Relaxed structures from a DFT study of a regular O atom near the interface of amorphous SiO2 on amorphous InGaZnO4 (model 2)

They can include metastable forms and reference structures, such as a clean host or a free molecule. Learned potentials proposed many of the starting structures, and made any amorphous part.

A reaction's end (Ga20HIn20O150Si35Zn20, charge +1), relaxed in r2SCAN:
246
Lattice="11 0 0 0 11 0 0 0 26.7144" pbc="T T T"
O 6.955 1.46 0.144
In 8.368 5.787 0.115
In 10.948 9.018 0.071
Zn 8.988 1.158 0.242
O 3.489 9.046 0.162
Zn 10.687 3.52 0.63
O 7.206 3.954 0.557
O 6.668 6.899 0.745
Zn 5.848 0.158 0.898
O 6.757 9.476 0.902
O 9.704 10.537 0.995
Ga 2.507 10.512 1.099
Zn 2.634 7.553 1.252
O 9.686 7.794 1.31
Zn 2.308 2.543 1.706
O 3.919 6.221 1.692
O 4.202 0.067 1.76
O 9.508 2.409 1.816
O 1.409 9.172 1.833
O 0.973 4.073 2.046
O 9.031 5.308 2.141
O 1.6 0.836 2.167
In 8.441 9.23 2.273
Zn 10.544 0.722 2.433
Zn 10.665 6.575 2.401
In 7.846 3.428 2.606
In 5.693 6.618 2.589
O 3.497 3.308 2.936
O 1.463 6.834 2.976
In 2.792 5.216 3.182
O 6.584 1.998 3.43
Ga 4.566 10.279 3.409
O 7.437 7.609 3.452
O 8.928 10.815 3.548
Ga 1.633 8.598 3.649
O 6.703 5.045 3.716
O 3.528 8.789 3.721
O 6.359 10.164 3.743
In 10.97 3.6 3.798
Ga 8.449 5.963 3.879
Zn 4.793 2.434 4.024
Zn 1.932 0.859 4.253
O 0.16 1.632 4.25
Ga 7.361 0.644 4.442
O 4.405 6.276 4.391
O 10.043 6.709 4.442
O 3.882 0.629 4.484
O 9.064 4.029 4.469
O 0.94 10.016 4.672
Zn 10.157 0.071 5.122
O 1.461 4.615 5.125
Zn 6.865 8.648 5.085
Ga 5.631 5.162 5.374
Ga 3.721 7.688 5.447
O 4.446 3.712 5.524
O 1.824 7.763 5.566
O 8.693 1.316 5.658
O 5.048 8.932 5.984
O 8.41 9.432 5.983
In 0.264 6.289 6.108
Ga 2.718 3.593 6.159
O 6.665 6.676 6.155
O 6.278 0.723 6.27
O 2.323 1.775 6.257
In 4.322 10.982 6.449
In 9.005 3.195 6.487
Ga 1.152 9.459 6.497
O 6.916 4.168 6.553
O 9.541 5.252 7.049
O 4.045 6.558 7.01
O 0.008 10.927 7.02
Zn 8.028 0.207 7.135
H 6.322 3.834 7.295
O 2.746 9.855 7.327
Ga 7.778 5.787 7.353
O 10.947 8.258 7.428
Ga 0.941 1.448 7.458
Zn 5.565 7.716 7.524
Ga 9.136 8.71 7.457
O 10.821 2.904 7.602
O 2.63 4.02 7.965
Zn 6.169 1.71 8.099
O 8.071 2.188 8.236
O 1.158 6.114 8.208
O 8.273 7.37 8.347
Ga 3.052 5.851 8.352
O 4.535 0.655 8.502
O 5.358 3.377 8.585
O 8.535 10.073 8.632
Zn 0.378 4.383 8.717
Zn 3.548 2.435 8.88
O 1.772 1.393 9.132
O 7.345 5.172 9.125
O 5.51 8.732 9.09
Ga 0.807 7.791 9.212
In 3.665 9.781 9.239
O 2.718 7.768 9.579
Zn 10.142 10.516 9.604
Ga 8.746 2.858 9.789
O 4.166 5.666 9.845
Ga 8.836 6.205 9.812
Ga 5.72 4.595 9.898
O 0.806 9.622 9.871
O 9.71 4.455 10.098
O 10.431 7.149 10.248
In 7.222 9.091 10.177
O 9.975 1.429 10.264
Ga 0.754 1.924 10.535
O 3.955 2.662 10.838
O 1.144 3.74 10.823
O 6.596 10.921 11.042
Ga 3.689 7.039 11.121
O 7.907 7.203 11.115
O 9.088 9.718 11.243
O 7.712 2.491 11.264
O 3.638 10.47 11.269
In 5.016 1.071 11.644
Ga 2.847 3.861 11.625
O 5.936 4.793 11.722
In 8.418 0.605 11.842
In 1.578 10.049 11.75
Zn 10.627 4.623 11.898
O 5.181 7.837 12.013
O 0.98 1.059 12.132
O 2.984 5.625 12.25
In 9.693 7.932 12.217
O 2.547 8.154 12.305
Zn 6.994 3.499 12.734
In 6.708 6.468 12.7
O 10.725 6.233 12.877
Zn 1.445 6.834 13.186
O 0.192 9.121 13.242
In 4.141 9.268 13.207
O 5.683 2.242 13.403
O 2.662 3.313 13.386
O 10.34 3.436 13.588
O 8.136 4.851 13.552
O 8.766 0.612 13.817
O 8.148 7.668 13.76
O 5.338 10.806 13.786
In 0.967 2.102 13.922
O 2.361 10.403 13.877
In 3.547 4.978 14.238
O 5.319 6.164 14.395
Si 0.994 9.812 14.484
Si 5.417 1.185 14.632
Si 9.211 4.149 14.564
O 0.073 0.074 14.979
O 2.203 6.393 15.088
Si 9.414 10.961 15.106
O 3.987 1.515 15.321
Si 8.112 8.11 15.313
O 8.282 3.084 15.377
O 3.961 8.236 15.386
O 9.002 9.439 15.419
Si 5.273 7.24 15.628
O 6.508 8.252 15.654
O 1.298 8.783 15.688
O 6.507 1.254 15.825
O 1.557 2.603 15.769
O 9.915 5.018 15.76
Si 2.47 7.721 15.992
Si 3.07 2.479 16.213
O 3.858 4.013 16.18
O 9.054 0.797 16.427
Si 7.885 1.9 16.395
O 8.633 7.109 16.447
O 5.006 6.321 16.923
Si 9.373 5.821 17.07
Si 4.605 4.833 17.436
O 2.64 7.625 17.573
O 3.094 2.03 17.74
O 7.798 2.385 17.93
O 5.901 4.033 17.851
O 8.323 4.97 17.949
O 10.513 6.301 18.11
O 0.69 0.853 18.436
Si 7.361 3.817 18.521
O 3.582 4.914 18.65
Si 1.946 1.838 18.855
Si 2.59 7.996 19.161
O 1.334 3.259 19.301
O 9.798 9.849 19.261
O 2.985 9.534 19.439
Si 10.804 0.102 19.587
Si 10.833 6.639 19.676
O 1.124 7.604 19.681
O 2.817 1.146 20.033
O 3.638 7.112 19.999
O 7.3 3.825 20.127
Si 3.765 5.518 20.16
O 9.896 1.194 20.391
O 9.681 7.503 20.428
O 0.094 5.247 20.478
Si 2.518 10.642 20.543
Si 9.248 9.053 20.614
O 0.92 10.512 20.617
Si 1.209 4.083 20.69
O 5.231 5.268 20.714
O 2.615 4.823 21.043
O 7.66 9.095 20.983
Si 6.441 4.438 21.369
Si 9.353 0.641 21.829
O 0.925 2.972 21.83
O 9.788 10.031 21.849
O 7.732 0.579 21.933
O 3.154 10.487 21.989
O 5.784 3.251 22.242
O 7.316 5.435 22.258
O 5.615 9.905 22.343
Si 7.205 10.047 22.25
O 10.001 1.569 22.975
Si 4.355 10.624 23.041
Si 0.424 2.317 23.214
O 4.816 1.12 23.418
O 9.59 4.991 23.426
O 8.746 7.401 23.364
Si 8.216 5.867 23.532
Si 5.251 2.651 23.625
O 7.817 9.746 23.73
O 1.347 1.246 24.035
O 3.901 3.392 24.196
O 0.445 3.503 24.296
O 0.893 6.033 24.302
Si 8.831 8.656 24.388
O 3.842 9.922 24.392
Si 10.738 4.918 24.534
O 6.416 2.85 24.75
O 3.177 7.354 24.817
O 10.277 9.142 24.842
O 7.522 5.626 24.941
Si 2.014 6.388 25.413
Si 3.961 8.662 25.384
O 5.544 8.325 25.454
Si 1.172 1.275 25.665
Si 3.423 3.541 25.732
O 8.125 8.173 25.799
O 2.703 4.971 25.94
O 10.197 4.933 26.086
O 10.755 1.834 26.224
O 2.348 2.369 26.269
O 1.497 10.811 26.264
Si 6.335 2.927 26.373
Si 6.699 8.243 26.548
O 1.266 7.163 26.619
O 4.728 3.194 26.674

A reaction's end (Ga20HIn20O150Si35Zn20, charge +1), relaxed in r2SCAN:
246
Lattice="11 0 0 0 11 0 0 0 26.7144" pbc="T T T"
In 8.382 5.77 0.057
In 0.004 9.038 0.054
Zn 9.025 1.162 0.226
O 6.981 1.44 0.172
O 3.543 9.065 0.164
O 7.259 3.937 0.527
Zn 10.73 3.526 0.604
O 6.706 6.902 0.725
O 6.808 9.478 0.903
Zn 5.883 0.15 0.98
O 9.749 10.549 0.974
Ga 2.555 10.519 1.11
Zn 2.68 7.568 1.244
O 9.765 7.826 1.307
Zn 2.37 2.559 1.688
O 3.968 6.239 1.694
O 4.226 0.066 1.829
O 9.567 2.41 1.806
O 1.461 9.178 1.834
O 1.036 4.085 2.002
O 9.086 5.339 2.071
O 1.614 0.861 2.155
In 8.509 9.233 2.249
Zn 10.739 6.544 2.319
Zn 10.571 0.725 2.432
In 7.913 3.45 2.574
In 5.737 6.67 2.577
O 3.508 3.302 2.994
O 1.504 6.823 2.966
In 2.863 5.24 3.193
O 6.623 2.028 3.394
O 7.479 7.653 3.443
Ga 4.571 10.282 3.504
O 8.975 10.839 3.512
O 6.779 5.083 3.629
Ga 1.648 8.582 3.649
O 3.554 8.763 3.724
In 0.102 3.58 3.774
Ga 8.518 6.004 3.807
O 6.379 10.207 3.754
Zn 4.823 2.392 4.019
Zn 1.939 0.788 4.192
O 0.221 1.637 4.34
Ga 7.409 0.663 4.384
O 9.195 4.067 4.377
O 4.463 6.264 4.415
O 10.085 6.746 4.422
O 3.849 0.635 4.543
O 0.937 10.005 4.645
O 1.569 4.618 5.115
Zn 6.881 8.682 5.099
Zn 10.102 0.056 5.159
Ga 5.767 5.164 5.314
Ga 3.755 7.72 5.457
O 4.599 3.658 5.599
O 1.832 7.782 5.563
O 8.639 1.329 5.651
O 5.047 9.031 5.982
O 8.38 9.537 5.994
In 0.286 6.33 6.09
Ga 2.803 3.623 6.17
O 6.661 6.74 6.151
O 6.172 0.929 6.272
O 7.117 4.247 6.343
In 9.085 3.252 6.364
O 2.483 1.803 6.486
Ga 1.143 9.475 6.486
In 4.283 0.112 6.601
O 4.004 6.669 7.037
O 0.001 10.952 6.971
Zn 6.213 2.681 7.126
O 9.597 5.315 7.123
Zn 7.862 0.403 7.271
Ga 7.765 5.78 7.32
O 2.717 9.889 7.344
Ga 0.896 1.474 7.425
O 10.898 3.005 7.436
O 10.902 8.303 7.428
Zn 5.575 7.77 7.506
Ga 9.077 8.795 7.472
O 2.9 4.108 7.954
O 8.039 2.324 8.098
H 4.438 3.906 8.208
O 1.11 6.098 8.182
O 8.219 7.411 8.338
Ga 2.999 5.997 8.39
O 5.268 3.499 8.595
Zn 0.003 4.537 8.629
O 8.459 10.141 8.659
O 4.43 0.657 8.761
Zn 3.271 2.266 8.908
O 7.286 5.192 9.102
O 5.454 8.741 9.091
O 1.515 1.394 9.181
Ga 0.714 7.814 9.206
In 3.591 9.731 9.274
O 2.617 7.748 9.572
Zn 10.053 10.528 9.698
Ga 8.521 2.868 9.751
O 4.192 5.802 9.836
Ga 8.752 6.23 9.815
O 0.72 9.624 9.914
Ga 5.689 4.721 9.956
O 9.561 4.427 10.122
O 10.365 7.118 10.232
In 7.16 9.036 10.196
O 9.757 1.476 10.322
Ga 0.532 1.999 10.58
O 3.858 2.801 10.733
O 1.031 3.772 10.848
In 5.077 1.178 11.094
O 7.311 2.384 11.068
O 7.849 7.184 11.142
Ga 3.66 7.068 11.172
O 9.024 9.717 11.285
O 3.604 10.544 11.273
O 6.469 10.701 11.257
Ga 2.732 3.889 11.634
O 5.868 4.782 11.767
In 1.55 10.114 11.768
In 8.241 0.59 11.876
Zn 10.574 4.668 11.904
O 5.181 7.843 12.009
O 0.849 1.085 12.127
O 2.911 5.657 12.237
In 9.639 7.944 12.246
O 2.57 8.227 12.301
Zn 6.852 3.398 12.737
In 6.658 6.445 12.754
O 10.701 6.275 12.865
In 4.205 9.412 13.11
O 5.691 1.938 13.228
Zn 1.395 6.962 13.194
O 0.197 9.091 13.27
O 2.593 3.347 13.385
O 8.059 4.757 13.474
O 10.323 3.478 13.581
O 8.796 0.778 13.781
O 8.13 7.577 13.8
In 0.917 2.105 13.925
O 2.317 10.471 13.856
O 5.426 10.536 14.221
In 3.43 5.024 14.255
O 5.243 6.153 14.408
Si 9.169 4.169 14.534
Si 0.979 9.848 14.496
Si 5.404 1.085 14.609
O 0.021 0.094 14.966
Si 9.362 0.024 15.06
O 2.107 6.45 15.081
O 3.962 1.559 15.21
Si 8.084 8.127 15.32
O 8.883 9.512 15.26
O 8.299 3.119 15.4
O 3.925 8.226 15.435
Si 5.218 7.229 15.65
O 9.834 5.118 15.691
O 6.499 8.173 15.704
O 1.298 8.862 15.728
O 6.448 1.398 15.82
O 1.53 2.594 15.766
Si 2.436 7.754 16.009
Si 3.058 2.462 16.166
O 3.807 4.018 16.172
O 8.983 0.798 16.41
Si 7.852 1.942 16.398
O 8.746 7.271 16.501
O 4.966 6.299 16.943
Si 9.354 5.883 17.048
Si 4.569 4.809 17.433
O 2.572 7.588 17.59
O 3.1 1.979 17.687
O 5.863 4 17.844
O 7.828 2.437 17.933
O 8.232 5.059 17.869
O 10.512 6.235 18.121
O 0.7 0.818 18.427
Si 7.343 3.866 18.488
O 3.566 4.875 18.666
Si 1.967 1.804 18.819
Si 2.561 7.962 19.172
O 1.357 3.224 19.278
O 9.825 9.813 19.268
O 2.967 9.499 19.443
Si 10.818 0.08 19.586
Si 10.822 6.591 19.683
O 1.105 7.566 19.719
O 2.848 1.117 19.995
O 3.622 7.085 20.001
O 7.32 3.89 20.095
Si 3.755 5.492 20.167
O 9.898 1.165 20.385
O 9.665 7.461 20.427
O 0.087 5.194 20.479
Si 2.53 10.628 20.534
Si 9.26 9.019 20.614
O 0.933 10.522 20.637
Si 1.215 4.038 20.67
O 5.216 5.259 20.74
O 7.672 9.074 20.984
O 2.607 4.792 21.052
Si 6.468 4.465 21.355
Si 9.372 0.612 21.827
O 0.941 2.915 21.802
O 7.75 0.56 21.938
O 9.799 9.999 21.851
O 3.177 10.485 21.979
O 5.866 3.263 22.248
O 7.35 5.479 22.22
Si 7.223 10.029 22.25
O 5.633 9.885 22.346
O 10.027 1.532 22.978
Si 4.378 10.625 23.027
Si 0.449 2.289 23.199
O 4.846 1.125 23.38
O 9.626 4.996 23.399
O 8.809 7.408 23.357
Si 8.256 5.881 23.496
Si 5.304 2.645 23.611
O 7.833 9.734 23.734
O 1.384 1.236 24.032
O 3.96 3.394 24.189
O 0.478 3.497 24.26
O 0.94 6.029 24.295
Si 8.873 8.664 24.38
O 3.868 9.938 24.39
Si 10.778 4.915 24.503
O 6.458 2.806 24.754
O 3.219 7.366 24.824
O 10.313 9.168 24.834
O 7.538 5.625 24.893
Si 2.058 6.389 25.407
O 5.588 8.348 25.446
Si 4.003 8.68 25.38
Si 1.214 1.276 25.658
Si 3.471 3.542 25.719
O 8.174 8.162 25.793
O 2.754 4.973 25.931
O 10.229 4.929 26.054
O 10.796 1.839 26.209
O 2.392 2.372 26.261
O 1.544 10.817 26.273
Si 6.37 2.898 26.373
Si 6.745 8.253 26.538
O 1.309 7.16 26.618
O 4.767 3.189 26.678

A reaction's end (Ga20HIn20O150Si35Zn20, charge +1), relaxed in r2SCAN:
246
Lattice="11 0 0 0 11 0 0 0 26.7144" pbc="T T T"
In 8.366 5.777 0.06
In 10.966 9.059 0.075
Zn 9.001 1.181 0.234
O 6.959 1.457 0.169
O 3.516 9.085 0.157
O 7.224 3.953 0.528
Zn 10.703 3.538 0.592
O 6.69 6.904 0.734
Zn 5.851 0.15 0.92
O 6.773 9.479 0.908
O 9.713 10.577 1.017
Ga 2.522 10.545 1.109
Zn 2.639 7.593 1.225
O 9.714 7.857 1.326
Zn 2.311 2.569 1.681
O 3.925 6.261 1.673
O 4.208 0.086 1.795
O 9.531 2.441 1.804
O 1.424 9.199 1.816
O 0.992 4.105 2
O 9.05 5.351 2.083
O 1.601 0.871 2.175
Zn 10.68 6.575 2.34
In 8.459 9.264 2.278
Zn 10.545 0.744 2.449
In 7.864 3.459 2.569
In 5.688 6.681 2.568
O 1.454 6.853 2.941
O 3.471 3.335 2.953
In 2.79 5.258 3.148
O 6.592 2.041 3.412
Ga 4.538 10.273 3.45
O 7.429 7.661 3.453
O 6.723 5.09 3.627
Ga 1.602 8.607 3.633
O 8.904 10.851 3.574
O 3.512 8.765 3.705
In 0.003 3.611 3.75
Ga 8.462 6.013 3.817
O 6.335 10.209 3.771
Zn 4.764 2.372 3.915
Zn 1.877 0.843 4.266
O 0.111 1.653 4.265
Ga 7.343 0.68 4.437
O 9.104 4.082 4.399
O 4.401 6.254 4.397
O 10.03 6.751 4.43
O 3.829 0.631 4.494
O 0.891 10.025 4.623
O 1.486 4.645 5.064
Zn 6.854 8.682 5.109
Zn 10.054 0.122 5.173
Ga 5.717 5.185 5.297
Ga 3.683 7.705 5.441
O 1.764 7.782 5.54
O 4.522 3.643 5.552
O 8.571 1.346 5.741
O 5.001 8.995 5.96
Ga 2.687 3.621 6.099
In 0.215 6.338 6.107
O 6.631 6.724 6.13
O 8.252 9.569 6.121
O 6.119 0.954 6.254
O 2.297 1.808 6.272
In 8.98 3.275 6.396
O 6.983 4.202 6.416
In 4.262 0.007 6.493
Ga 1.051 9.47 6.459
Zn 5.714 2.762 6.916
O 10.945 10.956 6.941
O 3.962 6.656 7.008
O 9.507 5.303 7.137
Zn 7.759 0.341 7.291
O 2.65 9.869 7.271
Ga 0.836 1.476 7.419
Ga 7.689 5.79 7.353
O 10.836 8.3 7.439
O 10.804 2.993 7.451
Zn 5.533 7.742 7.495
Ga 9.018 8.84 7.59
O 2.881 4.085 7.862
O 1.063 6.056 8.15
O 8.052 2.344 8.313
Ga 2.97 5.934 8.351
O 8.16 7.412 8.378
H 7.114 2.679 8.498
O 4.367 0.639 8.559
Zn 10.939 4.519 8.649
Zn 3.314 2.44 8.8
O 8.346 10.15 8.788
O 5.646 2.992 8.88
O 5.397 8.779 9.03
O 1.654 1.417 9.078
O 7.198 5.225 9.095
Ga 0.654 7.794 9.213
In 3.499 9.708 9.179
O 2.568 7.709 9.523
O 4.196 5.734 9.778
Ga 8.702 6.171 9.83
Ga 5.638 4.563 9.918
Ga 8.71 2.701 10.023
O 0.5 9.555 10.021
Zn 9.81 10.534 10.046
O 10.016 1.462 10.2
O 9.534 4.39 10.212
O 10.327 7.045 10.22
In 7.006 8.916 10.311
In 5.306 1.314 10.374
Ga 0.735 1.98 10.537
O 3.88 2.828 10.685
O 1.095 3.788 10.852
O 3.486 10.622 11.047
Ga 3.727 7.06 11.11
O 7.373 2.129 11.163
O 7.893 7.116 11.194
O 6.084 10.619 11.292
O 8.706 9.72 11.534
Ga 2.802 3.91 11.636
O 5.935 4.722 11.741
In 1.568 10.094 11.732
O 5.327 7.868 11.834
Zn 10.652 4.687 11.94
O 0.99 1.099 12.108
O 3.019 5.676 12.232
O 2.732 8.26 12.239
In 9.67 7.943 12.259
In 7.572 0.34 12.523
Zn 6.929 3.386 12.716
In 4.398 9.642 12.75
In 6.709 6.397 12.774
O 10.822 6.321 12.851
Zn 1.516 7.042 13.174
O 0.327 9.072 13.28
O 2.701 3.359 13.389
O 6.164 1.855 13.517
O 8.113 4.731 13.53
O 10.384 3.471 13.611
O 9.019 0.711 13.834
O 8.185 7.573 13.832
O 2.487 10.458 13.792
In 0.997 2.109 13.89
O 5.68 10.479 14.142
In 3.507 5.044 14.262
O 5.304 6.217 14.396
Si 1.169 9.845 14.476
Si 9.206 4.095 14.581
Si 5.631 0.979 14.781
O 0.21 0.071 14.986
O 2.212 6.481 15.066
Si 9.563 10.982 15.138
O 4.165 1.463 15.278
O 9.005 9.491 15.325
O 8.328 3.014 15.418
Si 8.193 8.106 15.36
O 4.05 8.231 15.599
O 1.679 2.509 15.721
Si 5.326 7.232 15.7
O 1.449 8.885 15.733
O 9.876 5.013 15.757
O 6.623 8.153 15.791
Si 2.548 7.75 16.044
O 6.635 1.131 16.055
O 3.937 3.956 16.144
Si 3.195 2.398 16.156
O 9.23 0.787 16.488
Si 8.021 1.853 16.497
O 8.885 7.232 16.507
O 5.125 6.209 16.939
Si 9.415 5.832 17.087
Si 4.681 4.735 17.427
O 2.572 7.51 17.624
O 3.171 1.953 17.691
O 5.937 3.877 17.879
O 8.247 5.064 17.902
O 8.007 2.421 18.004
O 10.568 6.166 18.169
O 0.747 0.788 18.409
Si 7.425 3.827 18.528
O 3.636 4.837 18.626
Si 2.014 1.775 18.802
Si 2.585 7.923 19.192
O 1.393 3.193 19.264
O 9.851 9.784 19.261
O 2.999 9.46 19.45
Si 10.85 0.054 19.563
Si 10.862 6.558 19.724
O 1.134 7.546 19.767
O 2.88 1.084 19.987
O 3.653 7.042 20.006
O 7.397 3.86 20.137
Si 3.806 5.45 20.129
O 9.93 1.144 20.357
O 9.693 7.435 20.445
O 0.14 5.164 20.522
Si 2.552 10.599 20.527
Si 9.285 8.998 20.612
O 0.955 10.493 20.621
Si 1.267 4.001 20.662
O 5.277 5.233 20.68
O 2.674 4.733 21.022
O 7.694 9.055 20.977
Si 6.503 4.456 21.356
Si 9.39 0.602 21.797
O 0.992 2.88 21.796
O 9.817 9.989 21.844
O 7.768 0.55 21.9
O 3.178 10.465 21.983
O 7.339 5.501 22.229
Si 7.234 10.026 22.227
O 5.866 3.273 22.252
O 5.642 9.895 22.323
O 10.03 1.535 22.947
Si 4.388 10.626 23.016
Si 0.453 2.282 23.185
O 4.844 1.131 23.363
O 9.603 4.992 23.395
O 8.818 7.415 23.376
Si 8.247 5.893 23.504
Si 5.288 2.653 23.605
O 7.825 9.741 23.721
O 1.37 1.232 24.036
O 3.938 3.392 24.183
O 0.464 3.498 24.24
O 0.918 6.033 24.282
Si 8.859 8.68 24.387
O 3.886 9.952 24.389
Si 10.761 4.913 24.491
O 6.438 2.82 24.753
O 3.187 7.385 24.818
O 7.524 5.639 24.899
O 10.288 9.203 24.855
Si 2.029 6.403 25.397
Si 3.984 8.689 25.378
O 5.563 8.334 25.456
Si 1.185 1.288 25.656
Si 3.444 3.553 25.711
O 8.151 8.179 25.796
O 2.731 4.987 25.918
O 10.21 4.934 26.042
O 10.764 1.85 26.204
O 2.358 2.389 26.257
O 1.509 10.833 26.278
Si 6.342 2.914 26.369
Si 6.724 8.252 26.542
O 1.271 7.171 26.604
O 4.739 3.199 26.671

A reaction's end (Ga20HIn20O150Si35Zn20, charge +1), relaxed in r2SCAN:
246
Lattice="11 0 0 0 11 0 0 0 26.7144" pbc="T T T"
In 8.395 5.792 0.104
In 10.968 9.03 0.067
Zn 9.011 1.171 0.244
O 6.979 1.468 0.165
O 3.509 9.053 0.155
Zn 10.724 3.52 0.61
O 7.226 3.965 0.561
O 6.703 6.906 0.767
Zn 5.864 0.165 0.909
O 6.765 9.48 0.904
O 9.718 10.551 1.006
Ga 2.527 10.519 1.095
Zn 2.649 7.562 1.231
O 9.7 7.809 1.306
Zn 2.345 2.544 1.703
O 3.938 6.236 1.691
O 4.215 0.073 1.768
O 9.543 2.433 1.829
O 1.42 9.18 1.811
O 1.008 4.082 2.024
O 9.043 5.328 2.141
O 1.612 0.847 2.163
In 8.453 9.24 2.265
Zn 10.562 0.723 2.437
Zn 10.671 6.589 2.393
In 7.867 3.449 2.598
In 5.705 6.638 2.599
O 3.503 3.319 2.966
O 1.463 6.845 2.96
In 2.787 5.23 3.155
O 6.592 2.022 3.4
Ga 4.56 10.282 3.424
O 7.442 7.642 3.476
Ga 1.621 8.609 3.627
O 8.924 10.82 3.557
O 6.719 5.062 3.736
O 3.526 8.777 3.698
O 6.356 10.195 3.749
In 10.984 3.602 3.761
Ga 8.462 5.992 3.873
Zn 4.798 2.411 4.009
Zn 1.912 0.849 4.249
O 0.15 1.645 4.258
Ga 7.365 0.674 4.425
O 4.399 6.262 4.397
O 3.854 0.631 4.479
O 9.096 4.067 4.466
O 10.044 6.748 4.451
O 0.922 10.023 4.628
Zn 10.092 0.115 5.14
O 1.493 4.63 5.081
Zn 6.879 8.722 5.106
Ga 5.627 5.168 5.373
Ga 3.704 7.714 5.42
O 4.52 3.646 5.6
O 1.799 7.785 5.553
O 8.628 1.369 5.668
O 5.019 8.985 5.961
Ga 2.717 3.61 6.131
In 0.281 6.308 6.104
O 6.643 6.715 6.127
O 8.318 9.559 6.118
O 6.183 0.852 6.201
O 2.333 1.789 6.283
In 4.273 0.031 6.475
In 9.065 3.253 6.476
O 6.931 4.155 6.547
Ga 1.097 9.479 6.461
O 10.958 10.958 6.939
O 4.001 6.605 6.981
O 9.547 5.332 7.058
Zn 7.912 0.371 7.277
Zn 6.069 2.386 7.345
Ga 7.907 6.095 7.278
O 2.686 9.895 7.283
Ga 0.875 1.466 7.429
O 10.894 3.025 7.502
H 6.788 4.341 7.507
Zn 5.515 7.746 7.491
O 10.909 8.325 7.459
Ga 9.143 8.95 7.609
O 2.765 4.101 7.907
O 8.026 2.273 8.147
O 1.081 6.09 8.178
Ga 2.982 5.955 8.345
O 8.302 7.512 8.418
O 4.47 0.67 8.549
Zn 3.342 2.489 8.843
Zn 0.22 4.43 8.816
O 8.396 10.185 8.809
O 7.191 5.314 8.913
O 5.427 3.104 8.993
O 5.431 8.758 9.035
O 1.683 1.39 9.087
Ga 0.677 7.807 9.235
In 3.561 9.747 9.179
O 2.594 7.76 9.523
Ga 8.607 2.66 9.837
O 4.191 5.776 9.78
Ga 8.752 6.136 9.825
Ga 5.691 4.698 9.88
O 0.474 9.549 10.067
Zn 9.82 10.576 10.103
O 9.985 1.501 10.173
O 9.455 4.36 10.178
O 10.375 7.004 10.248
In 7.044 8.935 10.297
In 5.28 1.367 10.458
Ga 0.721 1.964 10.519
O 3.669 2.641 10.816
O 1.037 3.821 10.757
O 7.349 2.116 11.108
Ga 3.714 7.09 11.115
O 3.491 10.613 11.054
O 7.892 7.09 11.156
O 6.079 10.614 11.288
O 8.706 9.709 11.55
Ga 2.74 3.929 11.632
O 5.983 4.747 11.688
In 1.574 10.106 11.742
O 5.324 7.872 11.844
Zn 10.558 4.659 11.929
O 0.932 1.101 12.104
O 3.013 5.684 12.213
In 9.677 7.925 12.248
O 2.724 8.265 12.262
In 7.566 0.347 12.506
Zn 6.969 3.391 12.654
In 6.703 6.412 12.769
In 4.402 9.641 12.756
O 10.803 6.286 12.857
Zn 1.482 7.05 13.176
O 0.32 9.051 13.296
O 2.569 3.425 13.394
O 6.153 1.883 13.48
O 8.101 4.742 13.521
O 10.348 3.463 13.605
O 8.99 0.727 13.834
O 8.182 7.574 13.817
O 2.459 10.478 13.792
In 0.951 2.098 13.9
O 5.666 10.509 14.136
In 3.457 5.063 14.266
O 5.277 6.21 14.382
Si 1.149 9.851 14.482
Si 9.187 4.105 14.58
Si 5.616 1.018 14.753
O 0.176 0.073 14.979
O 2.179 6.505 15.075
Si 9.531 10.989 15.135
O 4.146 1.508 15.236
Si 8.178 8.105 15.347
O 8.974 9.498 15.317
O 8.307 3.034 15.423
O 4.037 8.237 15.584
O 1.651 2.491 15.73
Si 5.305 7.228 15.683
O 9.864 5.023 15.752
O 6.605 8.145 15.764
O 1.444 8.916 15.755
O 6.605 1.167 16.038
Si 3.172 2.406 16.148
O 3.9 3.972 16.145
Si 2.536 7.771 16.051
O 9.197 0.794 16.485
Si 7.995 1.87 16.495
O 8.87 7.238 16.5
O 5.101 6.216 16.93
Si 9.403 5.839 17.084
Si 4.66 4.744 17.425
O 2.579 7.53 17.63
O 3.171 1.95 17.68
O 5.923 3.892 17.872
O 8.237 5.071 17.901
O 7.984 2.43 18.005
O 10.559 6.174 18.162
O 0.751 0.782 18.412
Si 7.407 3.838 18.528
O 3.628 4.843 18.634
Si 2.019 1.772 18.798
Si 2.586 7.926 19.203
O 1.394 3.187 19.264
O 9.865 9.778 19.264
O 3.001 9.46 19.475
Si 10.856 0.053 19.57
Si 10.858 6.555 19.72
O 1.133 7.539 19.768
O 2.891 1.087 19.981
O 3.652 7.042 20.015
O 7.382 3.872 20.138
Si 3.797 5.449 20.141
O 9.927 1.14 20.358
O 9.69 7.43 20.445
O 0.13 5.155 20.511
Si 2.559 10.61 20.541
Si 9.288 8.993 20.611
O 0.961 10.508 20.636
Si 1.259 3.995 20.662
O 5.262 5.226 20.704
O 2.66 4.734 21.027
O 7.695 9.052 20.971
Si 6.489 4.442 21.372
Si 9.39 0.595 21.798
O 0.983 2.877 21.799
O 9.817 9.983 21.845
O 7.767 0.544 21.899
O 3.185 10.501 21.999
O 5.857 3.24 22.248
Si 7.234 10.019 22.223
O 7.316 5.47 22.272
O 5.641 9.888 22.316
O 10.03 1.524 22.951
Si 4.4 10.619 23.032
Si 0.451 2.274 23.189
O 4.88 1.108 23.421
O 9.591 4.978 23.42
O 8.795 7.399 23.381
Si 8.235 5.876 23.535
Si 5.303 2.643 23.622
O 7.824 9.734 23.718
O 1.371 1.225 24.039
O 3.944 3.377 24.189
O 0.456 3.483 24.25
O 0.909 6.016 24.291
Si 8.85 8.667 24.389
O 3.892 9.921 24.389
Si 10.754 4.897 24.51
O 6.454 2.85 24.762
O 3.183 7.359 24.811
O 10.287 9.174 24.849
O 7.537 5.639 24.946
Si 2.027 6.382 25.4
Si 3.982 8.658 25.378
O 5.558 8.294 25.464
Si 1.193 1.274 25.661
Si 3.451 3.537 25.718
O 8.143 8.184 25.803
O 2.731 4.968 25.923
O 10.217 4.917 26.067
O 10.776 1.836 26.221
O 2.37 2.37 26.264
O 1.513 10.812 26.267
Si 6.358 2.93 26.381
O 1.277 7.153 26.61
Si 6.718 8.241 26.553
O 4.749 3.193 26.677
